Relaxed structures from a DFT study of interstitial H near the interface of amorphous HfO2 on amorphous InGa3Zn2O8

They can include metastable forms and reference structures, such as a clean host or a free molecule. Learned potentials proposed many of the starting structures, and made any amorphous part.

A periodic cell (Ga60HHf80In20O320Zn40, charge +1), relaxed in HSE06:
521
Lattice="11 11 0 -11 11 0 0 0 25.96" pbc="T T T"
O -4.735 8.399 0.011
O 6.256 8.407 0.01
Ga 0.857 4.854 0.171
Ga 0.854 15.848 0.168
O 0.634 1.344 0.396
O 0.632 12.344 0.398
Ga -9.207 9.366 0.562
Ga 1.794 9.371 0.563
O 4.498 5.753 0.731
O -6.716 10.989 0.663
O 4.286 10.99 0.665
O 4.505 16.75 0.73
O 0.474 8.106 0.849
O -0.733 5.852 0.937
O -7.572 8.462 0.905
O 3.426 8.463 0.909
O -0.731 16.849 0.933
O 0.465 19.11 0.854
Zn -6.239 12.892 0.99
Zn 4.763 12.891 0.994
In -1.249 2.436 1.106
In -1.25 13.438 1.105
O -3.288 9.966 1.294
O 7.713 9.962 1.294
O 1.816 5.515 1.657
O -3.823 5.853 1.707
Zn 7.293 11.846 1.696
Zn -3.709 11.851 1.694
O 1.818 16.515 1.651
O -3.825 16.851 1.703
Zn -3.931 7.968 1.779
Zn 7.066 7.967 1.772
In -1.221 9.802 1.831
In 9.782 9.797 1.827
O -9.955 10.377 1.957
O 1.038 10.377 1.957
Ga -6.508 9.775 2.091
Ga 4.49 9.774 2.091
Ga -9.596 12.291 2.145
Ga 1.401 12.293 2.146
O -4.786 13.622 2.139
O 6.217 13.619 2.143
Zn -5.307 15.581 2.071
Zn 5.699 15.577 2.075
O -7.849 13.028 2.189
O 3.15 13.029 2.189
Ga 0.501 6.776 2.259
Ga 0.505 17.775 2.257
O 0.59 3.023 2.402
In 3.455 6.765 2.445
O -1.995 7.783 2.354
O 0.589 14.029 2.399
In 3.461 17.764 2.442
O -2.001 18.778 2.352
Ga -2.111 5.617 2.533
O -1.656 11.856 2.472
O 9.348 11.851 2.471
O -2.095 14.733 2.548
Ga -2.111 16.622 2.53
O -2.092 3.729 2.551
Zn 2.607 3.845 2.698
Zn 2.608 14.848 2.694
O -5.79 8.077 2.857
O 5.207 8.076 2.856
O 5.77 11.049 2.98
O -5.227 11.05 2.977
O 1.714 7.849 3.142
O 1.721 18.848 3.136
O 4.215 4.911 3.366
O 4.218 15.911 3.366
O -0.411 5.794 3.543
O -7.656 10.167 3.481
O 3.338 10.166 3.479
O -0.41 16.797 3.54
Zn -3.455 13.886 3.607
Zn 7.549 13.878 3.611
Ga -9.486 9.652 3.728
Ga 1.506 9.654 3.73
Zn -6.949 12.012 3.706
Zn 4.044 12.009 3.704
Ga 0.148 4.068 3.887
Ga 0.15 15.072 3.886
O -0.715 9.636 3.981
O -0.717 20.633 3.979
O -9.833 11.748 4.09
O 1.165 11.754 4.088
O -2.812 6.043 4.303
O -2.81 17.045 4.302
In -1.965 7.955 4.496
Ga -4.259 10.642 4.46
Ga 6.735 10.646 4.466
In -0.92 11.785 4.501
In 10.08 11.782 4.499
In -1.971 18.96 4.492
O 1.882 4.275 4.569
O 1.885 15.28 4.565
Ga -5.568 7.867 4.707
Ga 5.427 7.872 4.704
O -3.919 8.877 4.682
O 7.076 8.882 4.689
O 3.466 6.896 4.881
O -2.978 11.946 4.946
O 8.017 11.955 4.937
O 3.473 17.901 4.878
O -0.76 2.955 5.035
O -0.759 13.959 5.032
O -4.392 14.562 5.096
O 6.614 14.559 5.102
Ga 3.448 5.051 5.154
Ga 3.451 16.057 5.152
O -7.315 12.963 5.279
O 3.685 12.954 5.283
Ga -3.782 5.19 5.558
O 1.6 9.299 5.585
Ga -3.785 16.191 5.552
O 1.604 20.292 5.582
O -5.104 6.432 5.716
O 5.894 6.434 5.709
O -5.139 11.229 5.967
O 5.863 11.232 5.979
In -9.096 12.253 6.015
In 1.899 12.256 6.017
Ga 2.744 8.02 6.118
Ga 2.758 19.024 6.121
Zn -5.933 13.907 6.168
Zn 5.064 13.912 6.161
O -6.432 8.686 6.339
O 4.556 8.69 6.332
O -1.28 7.896 6.453
O -1.293 18.904 6.456
O -0.212 0.319 6.562
O -0.203 11.326 6.564
Zn -0.001 9.321 6.68
Ga 7.436 12.114 6.748
Zn 0.004 20.319 6.674
Ga -0.557 3.393 6.798
O 4.069 4.533 6.832
Ga -3.566 12.088 6.756
Ga -0.56 14.39 6.797
O 4.067 15.533 6.829
Ga -6.263 10.372 7.104
Ga 4.722 10.377 7.1
O 1.042 2.628 7.32
O -0.47 5.134 7.293
O -3.063 5.184 7.283
O 1.048 13.645 7.316
O -0.454 16.141 7.275
O -3.05 16.177 7.271
Zn -5.342 7.232 7.411
Zn 5.625 7.227 7.399
O -7.973 11.006 7.379
O 3.017 11.01 7.387
O -1.92 2.325 7.575
Ga -1.884 6.61 7.619
O -4.684 13.312 7.572
O -1.913 13.327 7.579
O 6.313 13.325 7.574
Ga -1.857 17.584 7.598
O 2.037 7.418 7.702
O 2.054 18.415 7.703
O -2.705 10.759 7.789
O 8.282 10.767 7.772
O -3.601 7.643 8.231
O 7.375 7.622 8.236
Ga -1.1 11.645 8.196
Ga 9.893 11.645 8.19
Zn 0.951 16.872 8.242
Zn 0.921 5.885 8.267
O -5.229 10.391 8.606
O 5.751 10.359 8.611
In -3.308 3.602 8.683
O 0.401 9.799 8.663
In -3.317 14.597 8.674
O 0.426 20.79 8.651
Ga 4.201 4.667 8.763
Ga 7.435 9.404 8.797
Ga 4.215 15.67 8.76
O -6.45 6.648 8.89
O 4.532 6.66 8.89
Ga -3.559 9.41 8.851
Ga -8.793 10.339 8.89
Ga 2.185 10.343 8.893
Zn 1.779 2.653 9.02
Zn 1.768 13.655 9.024
O -0.808 6.885 9.212
Zn -5.53 12.529 9.182
Zn 5.456 12.579 9.177
O -7.229 13.875 9.155
O 3.762 13.887 9.155
O -0.802 17.881 9.204
Ga 2.834 7.389 9.436
Ga 2.855 18.387 9.44
O -4.988 15.641 9.549
O 2.367 5.458 9.592
O -7.545 9.173 9.578
O 3.435 9.178 9.581
O 6.017 15.623 9.57
O 2.369 16.464 9.589
Ga -0.282 8.68 10.008
O -9.045 11.773 9.968
O 1.945 11.782 9.97
O -1.103 11.988 10.028
O 9.898 11.974 10.028
Ga -0.254 19.673 9.987
In 6.329 6.642 10.144
O -2.056 9.314 10.123
O 8.962 9.304 10.052
O 7.185 13.037 10.096
O -3.829 13.06 10.1
In -4.677 6.635 10.191
O -2.138 15.162 10.442
O -2.131 4.141 10.465
O -4.576 8.827 10.478
O 6.434 8.829 10.474
O 1.332 7.819 10.599
Ga 4.869 9.909 10.608
O 1.345 18.82 10.605
Ga -1.446 5.859 10.68
Ga -6.135 9.883 10.669
Ga -1.424 16.851 10.66
O 1.132 3.145 10.762
O -6.176 11.702 10.773
O 4.828 11.726 10.753
O 1.111 14.159 10.759
Ga -2.693 11.938 11.013
Ga 8.312 11.921 11.018
Zn -10.514 11.436 11.122
Zn 0.474 11.438 11.127
O -2.855 6.847 11.17
In -7.686 12.999 11.202
In 3.304 13.002 11.206
O -2.838 17.851 11.182
Ga 1.848 4.808 11.399
Ga 1.842 15.816 11.384
Ga 7.977 8.844 11.585
Zn -3.754 14.469 11.571
Zn 7.236 14.461 11.567
O 3.543 4.025 11.693
O -0.022 5.322 11.691
Ga -3.05 8.806 11.672
O 3.519 15.02 11.702
O -0.02 16.335 11.702
O 0.09 9.594 11.849
O 0.072 20.587 11.841
O -5.903 6.659 11.874
O 5.148 6.665 11.868
In -0.711 3.145 12.027
In -0.712 14.14 12.049
O 7.779 10.615 12.225
O -3.307 10.688 12.205
O -6.476 9.366 12.381
O 4.554 9.447 12.352
Ga 4.736 5.056 12.531
Ga 1.135 8.031 12.487
O -2.627 13.101 12.502
O 8.339 13.062 12.517
Ga 4.726 16.046 12.532
Ga 1.148 19.039 12.492
O -0.002 1.297 12.806
O 2.117 6.318 12.818
O -0.006 12.283 12.814
O 2.105 17.316 12.826
O -8.18 11.955 12.923
O 2.816 11.952 12.918
H -3.25 18.119 12.915
O -4.754 15.137 12.986
O 6.209 15.081 12.982
Zn -5.303 8.054 13.187
Zn 5.593 8.091 13.157
O 1.286 3.722 13.34
O 7.632 8.015 13.285
O -0.399 7.403 13.41
O -3.397 8.245 13.359
Zn 10.39 10.452 13.448
O 1.268 14.697 13.358
O -0.39 18.41 13.428
Zn -0.609 10.412 13.464
Zn -7.535 10.227 13.619
Zn 3.441 10.228 13.611
O -1.287 4.181 13.807
O -1.295 15.206 13.817
Hf 0.252 5.516 13.867
Hf 0.277 16.491 13.878
O 2.127 8.615 14.036
O 2.118 19.618 14.048
Hf 1.581 1.95 14.105
Hf -3.578 11.793 14.09
Hf 7.427 11.826 14.119
Hf 1.561 12.911 14.118
O 4.31 5.249 14.373
O 4.3 16.241 14.375
Zn -2.077 7.468 14.525
Hf 3.175 6.919 14.715
O -2.064 10.678 14.727
O 8.928 10.662 14.73
O -5.26 13.027 14.714
O 5.74 13.012 14.744
Hf 3.185 17.924 14.71
Zn -1.727 18.616 14.801
O 4.937 7.936 14.95
O -6.078 7.939 14.968
O -10.477 10.773 15.059
O 0.552 10.805 15.052
Hf -5.257 15.016 15.057
Hf 5.727 15.009 15.058
O -4.873 10.614 15.27
O 6.142 10.594 15.259
O -2.523 13.125 15.339
O 8.486 13.116 15.346
O 1.659 5.682 15.362
O 1.674 16.675 15.376
O -7.702 10.587 15.518
O 3.305 10.565 15.517
O -7.959 13.449 15.5
O 3.031 13.417 15.507
O -3.677 5.041 15.59
O -0.926 5.938 15.607
O -3.664 16.044 15.614
O -0.887 16.919 15.639
O 0.421 2.169 15.765
Hf -1.866 4.088 15.81
O 0.395 13.199 15.767
Hf -1.858 15.069 15.822
Hf -9.408 9.459 16.147
Hf -1.052 11.842 16.11
Hf 9.954 11.832 16.116
Hf -6.39 11.984 16.113
Hf 4.6 11.963 16.133
O -3.004 18.977 16.127
O -3.041 7.89 16.153
Hf 1.576 9.457 16.159
Hf -4.834 8.851 16.432
Hf 6.158 8.858 16.445
O 2.718 7.683 16.595
O 2.701 18.677 16.599
O 0.001 8.1 16.704
O -0.04 19.105 16.666
O -5.589 14.939 17.043
O 5.408 14.945 17.042
O -0.045 4.109 17.05
Hf 0.674 6.191 17.079
O -0.031 15.111 17.076
Hf 0.696 17.197 17.102
Hf 1.83 2.98 17.157
Hf 1.831 13.983 17.158
O -5.517 7.172 17.549
O 5.502 7.17 17.544
O -0.885 10.373 17.495
O 10.088 10.38 17.52
O -5.059 12.193 17.616
O 5.953 12.195 17.621
O -2.556 4.271 17.715
Hf -1.866 8.487 17.742
O -2.549 15.26 17.729
Hf -4.154 5.61 17.815
Hf -4.154 16.584 17.826
Hf -1.883 19.506 17.799
O -1.465 1.837 17.88
O -6.061 9.691 17.921
O -3.513 9.685 17.9
O 4.917 9.707 17.89
O 7.457 9.665 17.942
O -8.853 10.095 17.887
O 2.146 10.096 17.891
O -1.469 12.824 17.884
O -7.508 12.866 17.886
O 3.504 12.866 17.891
O 2.17 4.825 18.004
O 2.183 15.825 18.017
Hf -7.315 8.064 18.44
Hf 3.685 8.067 18.441
O 1.047 1.769 18.564
O 1.059 12.77 18.558
O -2.761 6.84 18.68
O -2.763 17.831 18.677
Hf -5.732 13.816 18.814
Hf 5.277 13.83 18.81
Hf -0.942 3.651 18.905
O -0.247 5.759 18.908
Hf -0.934 14.634 18.916
O -0.244 16.752 18.923
O 1.665 7.508 18.986
O 1.651 18.499 18.977
Hf -4.597 10.922 19.218
Hf 6.412 10.947 19.239
Hf -0.927 11.405 19.252
Hf 10.085 11.436 19.261
Hf -8.332 11.491 19.321
Hf 2.676 11.493 19.32
O -4.905 15.723 19.445
O 6.084 15.748 19.431
O -0.864 8.429 19.543
O -0.86 19.413 19.562
O 3.84 6.427 19.659
O 3.831 17.44 19.674
O -4.094 13.073 19.804
O 6.915 13.086 19.807
Hf 1.78 5.619 19.919
Hf 1.779 16.611 19.932
O -6.382 11.923 19.984
O 4.63 11.927 19.989
O -7.745 9.403 20.087
O 3.271 9.408 20.084
O -2.641 10.793 20.109
O 8.374 10.802 20.115
O -10.22 10.769 20.171
O 0.78 10.778 20.175
O 0.732 3.898 20.319
O -2.142 4.523 20.269
O 0.738 14.885 20.327
O -2.133 15.509 20.286
Hf -1.543 6.502 20.447
O -6.815 14.433 20.441
O 4.193 14.435 20.439
O -1.125 2.086 20.46
Hf 0.963 8.764 20.511
O -1.113 13.06 20.45
Hf -1.538 17.487 20.46
Hf 0.971 19.76 20.52
O -4.865 9.745 20.928
O 6.145 9.751 20.932
O -8.644 12.598 21.132
O 2.372 12.59 21.131
Hf 4.726 5.319 21.192
Hf 4.733 16.319 21.189
O 0.408 6.789 21.265
O -2.946 7.686 21.321
Hf -3.431 14.271 21.279
Hf 7.594 14.27 21.288
O 0.412 17.78 21.275
O -2.94 18.683 21.323
Hf 0.562 2.297 21.54
Hf 0.569 13.268 21.53
O 2.653 5.597 21.742
Hf -2.904 9.628 21.803
Hf 8.107 9.627 21.806
O 2.657 16.589 21.752
Hf -6.631 9.046 21.869
Hf 4.373 9.051 21.87
O -0.736 9.467 21.928
O -0.723 20.465 21.935
O -4.372 4.912 21.985
O -5.717 7.182 22.01
O 5.28 7.184 22.006
Hf -6.802 13.005 22.008
Hf 4.212 13.007 22.008
O -4.379 15.917 21.992
O 2.281 8.438 22.137
O 2.282 19.432 22.144
O -1.874 5.722 22.482
O -6.773 10.963 22.527
O 4.239 10.966 22.53
O -4.791 13.154 22.511
O 6.224 13.153 22.511
O -1.876 16.726 22.499
O -2.304 2.813 22.924
Hf -3.774 6.685 22.947
O -2.317 13.804 22.907
O -6.777 14.97 22.903
O 4.235 14.969 22.904
Hf -3.778 17.69 22.953
O 0.478 3.473 23.134
Hf 1.627 6.771 23.073
O 0.478 14.451 23.125
Hf 1.629 17.764 23.081
O 0.423 0.939 23.239
O 0.428 11.926 23.237
O -3.839 8.72 23.469
O 7.152 8.73 23.461
O -2.337 10.748 23.484
O 8.671 10.745 23.485
Hf -0.347 10.146 23.735
Hf -0.335 21.149 23.741
Hf -1.331 15.341 23.835
Hf -1.34 4.367 23.854
O 0.341 8.211 23.974
O -6.739 8.925 24.014
O 4.255 8.926 24.014
O -7.838 12.71 24.023
O 3.167 12.71 24.021
O 0.346 19.207 23.98
O 3.091 6.36 24.405
Hf -3.908 13.222 24.408
Hf 7.097 13.22 24.414
O 3.093 17.357 24.412
O 0.3 5.795 24.502
O -5.221 5.973 24.465
O 5.776 5.975 24.467
O 0.294 16.786 24.497
Hf -7.077 10.861 24.563
Hf 3.928 10.862 24.565
Hf 1.267 2.176 24.677
O -2.55 6.653 24.737
O -4.922 11.321 24.699
O 6.084 11.321 24.704
Hf 1.271 13.166 24.675
O -2.57 17.694 24.749
Hf 4.132 4.491 24.782
Hf 4.133 15.486 24.783
O -2.986 3.971 25.012
O -9.08 10.306 24.969
O 1.926 10.314 24.973
O -2.982 14.976 24.995
Hf -3.51 9.943 25.132
Hf 7.494 9.941 25.131
Hf -0.814 7.362 25.39
Hf -6.38 7.46 25.358
Hf 4.614 7.462 25.36
O -5.587 14.018 25.407
O 5.414 14.015 25.41
Hf -0.817 18.358 25.387
O -0.337 3.498 25.529
O 2.321 3.825 25.468
O -1.406 9.419 25.489
O -0.338 14.492 25.523
O 2.319 14.821 25.463
O -1.399 20.423 25.49
Zn -3.789 5.516 25.8
Zn -3.782 16.516 25.795
O -2.789 12.344 25.893
O 8.216 12.34 25.896
